Relaxed structures: Fm-3m Cu(111) on Pnma SrIn2O4(100)

14 cells of Cu(111) on 2 of SrIn2O4(100), with [2-31] along [010]; the film is strained by −0.4% and −1.9% in the plane and +0.8% along its normal. The learned potential PET-MAD placed the film on the substrate, for up to three pairs of terminations. DFT then relaxed up to 6 Å on each side of the interface, with the rest of the substrate held and the rest of the film rigid, and the same atoms of each slab alone.

The interface (Cu84In32O64Sr16), relaxed in r2SCAN+rVV10:
196
Lattice="6.5497 0 0 0 11.516 0 0 0 44.8" pbc="T T F"
O 2.456 7.837 7.123
O 5.731 7.837 7.123
Sr 0.819 9.394 7.328
Sr 4.094 9.394 7.328
Sr 2.459 3.89 7.619
Sr 5.734 3.89 7.619
O 0.819 2.052 7.854
O 4.094 2.052 7.854
O 0.818 5.404 8.583
O 4.093 5.404 8.583
O 2.456 10.637 8.908
O 5.731 10.637 8.908
In 2.455 6.967 8.983
In 5.73 6.967 8.983
In 2.456 1.247 9.105
In 5.731 1.247 9.105
O 0.818 8.213 9.712
O 4.092 8.213 9.712
O 2.456 3.24 10.081
O 5.731 3.24 10.081
In 0.819 10.217 10.468
In 4.094 10.217 10.468
O 0.819 0.823 10.59
O 4.094 0.823 10.59
In 0.818 4.53 10.627
In 4.093 4.53 10.627
O 2.456 5.982 10.967
O 5.731 5.982 10.967
O 2.456 9.622 11.838
O 5.731 9.622 11.838
Sr 0.819 7.515 12.2
Sr 4.093 7.515 12.2
Sr 2.456 1.757 12.314
Sr 5.731 1.757 12.314
O 0.819 3.833 12.681
O 4.093 3.833 12.681
O 0.819 0.241 13.52
O 4.093 0.241 13.52
O 2.456 6.619 13.92
O 5.731 6.619 13.92
In 2.456 10.292 13.916
In 5.731 10.292 13.916
In 2.456 4.477 14.027
In 5.731 4.477 14.027
O 0.819 9.013 14.494
O 4.093 9.013 14.494
O 2.456 2.503 14.934
O 5.731 2.503 14.934
In 0.819 7.039 15.401
In 4.093 7.039 15.401
In 0.819 1.224 15.512
In 4.093 1.224 15.512
O 0.819 4.897 15.508
O 4.093 4.897 15.508
O 2.456 11.275 15.908
O 5.731 11.275 15.908
O 2.456 7.683 16.747
O 5.731 7.683 16.747
Sr 0.819 9.759 17.114
Sr 4.093 9.759 17.114
Sr 2.456 4.001 17.228
Sr 5.731 4.001 17.228
O 0.819 1.925 17.596
O 4.093 1.925 17.596
O 0.819 5.517 18.435
O 4.093 5.517 18.435
In 2.456 6.982 18.83
In 5.731 6.982 18.83
O 2.456 10.655 18.835
O 5.731 10.655 18.835
In 2.456 1.281 18.941
In 5.731 1.281 18.941
O 0.819 8.261 19.408
O 4.093 8.261 19.408
O 2.456 3.255 19.849
O 5.731 3.255 19.849
In 0.819 10.235 20.316
In 4.093 10.235 20.316
O 0.819 0.861 20.422
O 4.093 0.861 20.422
In 0.819 4.534 20.427
In 4.093 4.534 20.427
O 2.456 6 20.815
O 5.731 6.001 20.809
O 2.453 9.573 21.615
O 5.733 9.573 21.616
Sr 0.817 7.48 21.998
Sr 4.095 7.482 21.985
Sr 2.454 1.79 22.082
Sr 5.732 1.788 22.087
O 0.818 3.933 22.561
O 4.099 3.922 22.562
O 0.797 0.194 23.319
O 4.114 0.198 23.297
In 2.451 10.249 23.691
In 5.732 10.261 23.712
O 2.467 6.584 23.893
O 5.716 6.561 23.86
In 2.462 4.447 24.005
In 5.734 4.42 24.016
O 4.098 8.957 24.047
O 0.81 8.945 24.079
O 2.443 2.403 24.478
O 5.74 2.371 24.52
In 0.833 1.247 25.203
In 4.069 1.247 25.173
In 0.792 7.166 25.218
In 4.113 7.204 25.197
O 4.096 4.721 25.546
O 0.813 4.844 25.526
O 2.464 11.28 25.609
O 5.695 11.212 25.812
Cu 4.224 3.338 27.2
Cu 1.835 4.146 27.254
Cu 6.141 4.973 27.328
Cu 5.176 9.903 27.293
Cu 3.779 5.764 27.375
Cu 5.664 7.454 27.417
Cu 2.807 10.689 27.419
Cu 0.471 0.013 27.528
Cu 2.364 1.723 27.541
Cu 0.023 2.483 27.526
Cu 3.327 8.229 27.482
Cu 0.969 9.025 27.462
Cu 4.698 0.917 27.634
Cu 1.468 6.647 27.61
Cu 3.272 4.422 29.386
Cu 1.915 0.303 29.527
Cu 3.781 1.996 29.535
Cu 1.425 2.809 29.518
Cu 5.607 3.625 29.45
Cu 0.955 5.223 29.486
Cu 5.197 6.056 29.45
Cu 4.736 8.562 29.479
Cu 2.383 9.359 29.492
Cu 0.03 10.166 29.498
Cu 4.24 10.98 29.503
Cu 6.138 1.13 29.596
Cu 2.88 6.865 29.552
Cu 0.498 7.716 29.572
Cu 4.718 4.713 31.536
Cu 3.343 0.597 31.57
Cu 1.012 1.425 31.594
Cu 5.208 2.255 31.585
Cu 2.866 3.076 31.559
Cu 0.511 3.886 31.565
Cu 2.394 5.516 31.569
Cu 0.06 6.339 31.573
Cu 4.289 7.177 31.558
Cu 1.945 7.995 31.576
Cu 6.144 8.824 31.588
Cu 3.804 9.636 31.575
Cu 1.467 10.46 31.578
Cu 5.675 11.277 31.583
Cu 0.55 0.059 33.639
Cu 4.761 0.882 33.639
Cu 2.421 1.704 33.639
Cu 0.082 2.527 33.639
Cu 4.293 3.349 33.639
Cu 1.954 4.172 33.639
Cu 6.164 4.995 33.639
Cu 3.825 5.817 33.639
Cu 1.486 6.64 33.639
Cu 5.696 7.462 33.639
Cu 3.357 8.285 33.639
Cu 1.018 9.107 33.639
Cu 5.228 9.93 33.639
Cu 2.889 10.752 33.639
Cu 1.958 0.332 35.685
Cu 6.168 1.155 35.685
Cu 3.829 1.977 35.685
Cu 1.49 2.8 35.685
Cu 5.701 3.622 35.685
Cu 3.361 4.445 35.685
Cu 1.022 5.268 35.685
Cu 5.233 6.09 35.685
Cu 2.894 6.913 35.685
Cu 0.554 7.735 35.685
Cu 4.765 8.558 35.685
Cu 2.426 9.38 35.685
Cu 0.087 10.203 35.685
Cu 4.297 11.025 35.685
Cu 3.371 0.613 37.731
Cu 1.032 1.435 37.731
Cu 5.242 2.258 37.731
Cu 2.903 3.08 37.731
Cu 0.564 3.903 37.731
Cu 4.774 4.725 37.731
Cu 2.435 5.548 37.731
Cu 0.096 6.371 37.731
Cu 4.306 7.193 37.731
Cu 1.967 8.016 37.731
Cu 6.178 8.838 37.731
Cu 3.839 9.661 37.731
Cu 1.499 10.483 37.731
Cu 5.71 11.306 37.731

The strained slab of Fm-3m Cu(111) alone (Cu84), relaxed in r2SCAN+rVV10:
84
Lattice="6.5497 0 0 0 11.516 0 0 0 24" pbc="T T F"
Cu 0.489 0.025 6.847
Cu 4.7 0.847 6.848
Cu 2.361 1.67 6.847
Cu 0.022 2.493 6.847
Cu 4.232 3.315 6.848
Cu 1.893 4.138 6.847
Cu 6.103 4.96 6.847
Cu 3.764 5.783 6.847
Cu 1.425 6.606 6.847
Cu 5.635 7.428 6.847
Cu 3.296 8.251 6.847
Cu 0.957 9.073 6.847
Cu 5.168 9.895 6.847
Cu 2.828 10.718 6.847
Cu 1.906 0.309 8.901
Cu 6.117 1.133 8.901
Cu 3.777 1.954 8.902
Cu 1.438 2.777 8.902
Cu 5.649 3.6 8.902
Cu 3.31 4.422 8.902
Cu 0.971 5.245 8.902
Cu 5.181 6.068 8.901
Cu 2.842 6.89 8.902
Cu 0.503 7.713 8.901
Cu 4.713 8.535 8.902
Cu 2.374 9.358 8.901
Cu 0.035 10.181 8.901
Cu 4.246 11.003 8.902
Cu 3.332 0.595 10.961
Cu 0.993 1.417 10.961
Cu 5.203 2.24 10.961
Cu 2.864 3.062 10.961
Cu 0.525 3.885 10.961
Cu 4.735 4.707 10.961
Cu 2.396 5.53 10.961
Cu 0.057 6.353 10.961
Cu 4.267 7.175 10.961
Cu 1.928 7.997 10.961
Cu 6.139 8.82 10.961
Cu 3.8 9.643 10.961
Cu 1.461 10.465 10.961
Cu 5.671 11.288 10.961
Cu 0.54 0.057 13.024
Cu 4.751 0.879 13.024
Cu 2.412 1.702 13.024
Cu 0.073 2.525 13.024
Cu 4.283 3.347 13.024
Cu 1.944 4.17 13.024
Cu 6.154 4.992 13.024
Cu 3.815 5.815 13.024
Cu 1.476 6.638 13.024
Cu 5.687 7.46 13.024
Cu 3.347 8.283 13.024
Cu 1.008 9.105 13.024
Cu 5.219 9.928 13.024
Cu 2.88 10.75 13.024
Cu 1.948 0.33 15.071
Cu 6.159 1.153 15.071
Cu 3.82 1.975 15.071
Cu 1.48 2.798 15.071
Cu 5.691 3.62 15.071
Cu 3.352 4.443 15.071
Cu 1.012 5.265 15.071
Cu 5.223 6.088 15.071
Cu 2.884 6.911 15.071
Cu 0.545 7.733 15.071
Cu 4.755 8.556 15.071
Cu 2.416 9.378 15.071
Cu 0.077 10.201 15.071
Cu 4.287 11.023 15.071
Cu 3.361 0.61 17.116
Cu 1.022 1.433 17.116
Cu 5.232 2.256 17.116
Cu 2.893 3.078 17.116
Cu 0.554 3.901 17.116
Cu 4.765 4.723 17.116
Cu 2.425 5.546 17.116
Cu 0.086 6.368 17.116
Cu 4.297 7.191 17.116
Cu 1.958 8.014 17.116
Cu 6.168 8.836 17.116
Cu 3.829 9.659 17.116
Cu 1.49 10.481 17.116
Cu 5.7 11.304 17.116

The interface (Cu84In32O64Sr16), relaxed in r2SCAN+rVV10:
196
Lattice="6.5497 0 0 0 11.516 0 0 0 44.8" pbc="T T F"
O 0.819 0.139 6.826
O 4.093 0.139 6.826
O 2.46 6.462 7.164
O 5.735 6.462 7.164
In 2.456 10.403 7.282
In 5.73 10.403 7.282
In 2.457 4.5 7.589
In 5.732 4.5 7.589
O 0.818 9.115 7.845
O 4.093 9.115 7.845
O 2.458 2.586 8.222
O 5.732 2.586 8.222
In 0.822 7.116 8.492
In 4.097 7.116 8.492
In 0.819 1.242 8.704
In 4.093 1.242 8.704
O 0.82 4.905 8.903
O 4.095 4.905 8.903
O 2.456 11.381 9.252
O 5.731 11.381 9.252
O 2.458 7.653 9.97
O 5.733 7.653 9.97
Sr 0.818 9.754 10.384
Sr 4.093 9.754 10.384
Sr 2.456 3.985 10.629
Sr 5.731 3.985 10.629
O 0.819 1.95 10.855
O 4.094 1.95 10.855
O 0.818 5.511 11.74
O 4.093 5.511 11.74
In 2.456 6.982 12.087
In 5.731 6.982 12.087
O 2.456 10.655 12.092
O 5.731 10.655 12.092
In 2.456 1.281 12.198
In 5.731 1.281 12.198
O 0.819 8.261 12.666
O 4.093 8.261 12.666
O 2.456 3.255 13.106
O 5.731 3.255 13.106
In 0.819 10.235 13.573
In 4.093 10.235 13.573
O 0.819 0.861 13.68
O 4.093 0.861 13.68
In 0.819 4.534 13.684
In 4.093 4.534 13.684
O 2.456 5.999 14.079
O 5.731 5.999 14.079
O 2.456 9.591 14.919
O 5.731 9.591 14.919
Sr 0.819 7.515 15.286
Sr 4.093 7.515 15.286
Sr 2.456 1.757 15.4
Sr 5.731 1.757 15.4
O 0.819 3.833 15.768
O 4.093 3.833 15.768
O 0.819 0.241 16.607
O 4.093 0.241 16.607
O 2.456 6.619 17.006
O 5.731 6.619 17.006
In 2.456 10.292 17.002
In 5.731 10.292 17.002
In 2.456 4.477 17.113
In 5.731 4.477 17.113
O 0.819 9.013 17.58
O 4.093 9.013 17.58
O 2.456 2.503 18.02
O 5.731 2.503 18.02
In 0.819 7.039 18.488
In 4.093 7.039 18.488
In 0.819 1.224 18.599
In 4.093 1.224 18.599
O 0.819 4.897 18.594
O 4.093 4.897 18.594
O 2.456 11.275 18.994
O 5.731 11.275 18.994
O 2.456 7.683 19.833
O 5.731 7.683 19.833
Sr 0.82 9.755 20.183
Sr 4.094 9.753 20.184
Sr 2.454 4.017 20.328
Sr 5.734 4.019 20.327
O 0.82 1.948 20.678
O 4.094 1.954 20.684
O 0.819 5.504 21.584
O 4.094 5.499 21.583
In 2.454 6.974 21.903
In 5.734 6.973 21.902
O 2.458 10.703 21.872
O 5.731 10.702 21.871
In 2.456 1.301 22.003
In 5.734 1.297 21.992
O 0.818 8.258 22.406
O 4.094 8.251 22.407
O 5.752 3.284 22.944
O 2.439 3.284 22.95
In 0.819 10.248 23.357
In 4.093 10.248 23.358
O 0.824 0.876 23.518
O 4.095 0.878 23.523
In 0.819 4.566 23.628
In 4.095 4.557 23.596
O 2.45 6.043 23.984
O 5.739 6.044 23.983
O 2.457 9.517 24.571
O 5.729 9.526 24.577
Sr 0.818 7.68 24.968
Sr 4.096 7.666 24.955
Sr 2.457 1.874 25.107
Sr 5.741 1.876 25.072
O 4.101 3.588 25.511
O 0.849 3.669 25.731
Cu 1.772 4.672 27.219
Cu 4.157 3.834 27.406
Cu 0.018 3.028 27.69
Cu 6.01 5.531 27.697
Cu 5.098 10.398 27.706
Cu 0.432 0.52 27.817
Cu 3.666 6.308 27.767
Cu 5.564 7.94 27.826
Cu 3.211 8.758 27.819
Cu 0.883 9.573 27.797
Cu 2.76 11.219 27.777
Cu 4.638 1.334 27.873
Cu 1.367 7.103 27.852
Cu 2.311 2.149 27.97
Cu 3.186 4.847 29.63
Cu 5.524 4.078 29.688
Cu 6.062 1.646 29.832
Cu 1.33 3.28 29.836
Cu 0.885 5.681 29.769
Cu 5.096 6.522 29.825
Cu 4.635 9.022 29.843
Cu 6.498 10.655 29.837
Cu 1.833 0.771 29.897
Cu 3.716 2.458 29.871
Cu 2.771 7.354 29.869
Cu 0.426 8.188 29.871
Cu 2.291 9.834 29.853
Cu 4.174 11.471 29.853
Cu 4.638 5.16 31.84
Cu 5.602 0.255 31.884
Cu 3.266 1.071 31.906
Cu 0.92 1.897 31.909
Cu 5.131 2.725 31.891
Cu 2.777 3.547 31.879
Cu 0.422 4.359 31.866
Cu 2.318 5.977 31.856
Cu 6.532 6.807 31.882
Cu 4.199 7.637 31.892
Cu 1.856 8.461 31.909
Cu 6.062 9.291 31.904
Cu 3.725 10.112 31.904
Cu 1.382 10.93 31.907
Cu 0.466 0.526 33.955
Cu 4.676 1.349 33.955
Cu 2.337 2.171 33.955
Cu 6.548 2.994 33.955
Cu 4.209 3.817 33.955
Cu 1.869 4.639 33.955
Cu 6.08 5.462 33.955
Cu 3.741 6.284 33.955
Cu 1.402 7.107 33.955
Cu 5.612 7.929 33.955
Cu 3.273 8.752 33.955
Cu 0.934 9.575 33.955
Cu 5.144 10.397 33.955
Cu 2.805 11.22 33.955
Cu 1.874 0.799 36.002
Cu 6.084 1.622 36.002
Cu 3.745 2.444 36.002
Cu 1.406 3.267 36.002
Cu 5.617 4.09 36.002
Cu 3.277 4.912 36.002
Cu 0.938 5.735 36.002
Cu 5.149 6.557 36.002
Cu 2.809 7.38 36.002
Cu 0.47 8.202 36.002
Cu 4.681 9.025 36.002
Cu 2.342 9.848 36.002
Cu 0.003 10.67 36.002
Cu 4.213 11.493 36.002
Cu 5.626 0.257 38.047
Cu 3.287 1.08 38.047
Cu 0.947 1.902 38.047
Cu 5.158 2.725 38.047
Cu 2.819 3.547 38.047
Cu 0.48 4.37 38.047
Cu 4.69 5.192 38.047
Cu 2.351 6.015 38.047
Cu 0.012 6.838 38.047
Cu 4.222 7.66 38.047
Cu 1.883 8.483 38.047
Cu 6.094 9.305 38.047
Cu 3.755 10.128 38.047
Cu 1.415 10.951 38.047

The interface (Cu84In32O64Sr16), relaxed in r2SCAN+rVV10:
196
Lattice="6.5497 0 0 0 11.516 0 0 0 44.8" pbc="T T F"
Sr 2.46 1.847 6.651
Sr 5.735 1.847 6.651
O 0.821 3.568 6.905
O 4.095 3.568 6.905
O 0.82 0.067 7.37
O 4.095 0.067 7.37
In 2.456 4.506 8.082
In 5.731 4.506 8.082
O 2.457 6.579 8.061
O 5.732 6.579 8.061
In 2.457 10.255 8.127
In 5.731 10.255 8.127
O 0.819 9.106 8.697
O 4.094 9.106 8.697
O 2.457 2.383 9.041
O 5.732 2.383 9.041
In 0.82 7.008 9.329
In 4.095 7.008 9.329
O 0.82 4.81 9.599
O 4.095 4.81 9.599
In 0.819 1.22 9.718
In 4.094 1.22 9.718
O 2.456 11.284 10.018
O 5.731 11.284 10.018
O 2.457 7.667 10.839
O 5.732 7.667 10.839
Sr 2.457 4.055 11.309
Sr 5.732 4.055 11.309
Sr 0.819 9.642 11.256
Sr 4.093 9.642 11.256
O 0.819 1.923 11.728
O 4.094 1.923 11.728
O 0.819 5.517 12.541
O 4.093 5.517 12.541
In 2.456 6.982 12.936
In 5.731 6.982 12.936
O 2.456 10.655 12.941
O 5.731 10.655 12.941
In 2.456 1.281 13.047
In 5.731 1.281 13.047
O 0.819 8.261 13.515
O 4.093 8.261 13.515
O 2.456 3.255 13.955
O 5.731 3.255 13.955
In 0.819 10.235 14.422
In 4.093 10.235 14.422
O 0.819 0.861 14.529
O 4.093 0.861 14.529
In 0.819 4.534 14.533
In 4.093 4.534 14.533
O 2.456 5.999 14.928
O 5.731 5.999 14.928
O 2.456 9.591 15.768
O 5.731 9.591 15.768
Sr 0.819 7.515 16.135
Sr 4.093 7.515 16.135
Sr 2.456 1.757 16.249
Sr 5.731 1.757 16.249
O 0.819 3.833 16.616
O 4.093 3.833 16.616
O 0.819 0.241 17.455
O 4.093 0.241 17.455
O 2.456 6.619 17.855
O 5.731 6.619 17.855
In 2.456 10.292 17.851
In 5.731 10.292 17.851
In 2.456 4.477 17.962
In 5.731 4.477 17.962
O 0.819 9.013 18.429
O 4.093 9.013 18.429
O 2.456 2.503 18.869
O 5.731 2.503 18.869
In 0.819 7.039 19.337
In 4.093 7.039 19.337
In 0.819 1.224 19.448
In 4.093 1.224 19.448
O 0.819 4.897 19.443
O 4.093 4.897 19.443
O 2.456 11.275 19.843
O 5.731 11.275 19.843
O 2.457 7.711 20.642
O 5.729 7.712 20.639
Sr 2.455 3.895 21.117
Sr 5.729 3.891 21.118
Sr 0.818 9.812 21.052
Sr 4.094 9.814 21.057
O 0.819 1.903 21.564
O 4.092 1.902 21.565
O 0.815 5.517 22.32
O 4.088 5.521 22.317
In 2.454 6.964 22.634
In 5.725 6.958 22.625
O 2.462 10.617 22.802
O 5.729 10.623 22.797
In 2.458 1.289 23.07
In 5.732 1.286 23.074
O 0.81 8.23 23.257
O 4.096 8.236 23.279
O 2.455 3.344 23.678
O 5.726 3.34 23.679
In 0.814 4.477 24.239
In 4.089 4.483 24.242
In 0.824 10.297 24.248
In 4.093 10.304 24.268
O 0.824 0.85 24.39
O 4.091 0.854 24.394
O 2.453 5.92 24.73
O 5.716 5.91 24.726
Sr 0.794 7.499 25.555
Sr 4.086 7.529 25.579
O 2.419 9.442 25.586
O 5.753 9.541 25.594
Cu 6.128 10.226 27.458
Cu 2.076 9.489 27.599
Cu 1.493 0.46 27.761
Cu 5.723 1.253 27.799
Cu 3.382 2.097 27.817
Cu 1.046 2.922 27.839
Cu 5.263 3.724 27.866
Cu 2.935 4.556 27.877
Cu 3.838 11.159 27.878
Cu 0.6 5.355 28.001
Cu 4.834 6.16 28.117
Cu 2.476 6.995 28.164
Cu 0.131 7.849 28.246
Cu 4.357 8.657 28.207
Cu 1.029 10.507 29.701
Cu 5.277 11.34 29.843
Cu 2.895 0.682 29.907
Cu 0.577 1.483 29.89
Cu 4.791 2.293 29.918
Cu 2.451 3.13 29.942
Cu 0.114 3.937 29.986
Cu 4.333 4.744 30.028
Cu 3.355 9.779 30.017
Cu 2.015 5.575 30.068
Cu 6.241 6.404 30.126
Cu 3.904 7.247 30.142
Cu 1.578 8.124 30.107
Cu 5.748 8.948 30.14
Cu 0.143 0.114 31.963
Cu 4.351 0.937 31.998
Cu 2.006 1.761 32.018
Cu 6.223 2.565 32.029
Cu 3.886 3.385 32.048
Cu 2.46 10.842 32.028
Cu 1.552 4.213 32.067
Cu 5.77 5.031 32.09
Cu 3.441 5.863 32.101
Cu 1.116 6.709 32.104
Cu 5.324 7.534 32.127
Cu 2.981 8.375 32.112
Cu 0.635 9.208 32.092
Cu 4.814 10.032 32.083
Cu 1.576 0.408 34.133
Cu 5.787 1.231 34.133
Cu 3.448 2.054 34.133
Cu 1.108 2.876 34.133
Cu 5.319 3.699 34.133
Cu 2.98 4.521 34.133
Cu 0.641 5.344 34.133
Cu 4.851 6.166 34.133
Cu 2.512 6.989 34.133
Cu 0.173 7.812 34.133
Cu 4.383 8.634 34.133
Cu 2.044 9.457 34.133
Cu 6.255 10.279 34.133
Cu 3.915 11.102 34.133
Cu 2.984 0.681 36.18
Cu 0.645 1.504 36.18
Cu 4.855 2.326 36.18
Cu 2.516 3.149 36.18
Cu 0.177 3.972 36.18
Cu 4.388 4.794 36.18
Cu 2.048 5.617 36.18
Cu 6.259 6.439 36.18
Cu 3.92 7.262 36.18
Cu 1.581 8.085 36.18
Cu 5.791 8.907 36.18
Cu 3.452 9.73 36.18
Cu 1.113 10.552 36.18
Cu 5.323 11.375 36.18
Cu 0.186 0.139 38.225
Cu 4.397 0.962 38.225
Cu 2.058 1.784 38.225
Cu 6.268 2.607 38.225
Cu 3.929 3.429 38.225
Cu 1.59 4.252 38.225
Cu 5.8 5.075 38.225
Cu 3.461 5.897 38.225
Cu 1.122 6.72 38.225
Cu 5.333 7.542 38.225
Cu 2.993 8.365 38.225
Cu 0.654 9.188 38.225
Cu 4.865 10.01 38.225
Cu 2.526 10.833 38.225
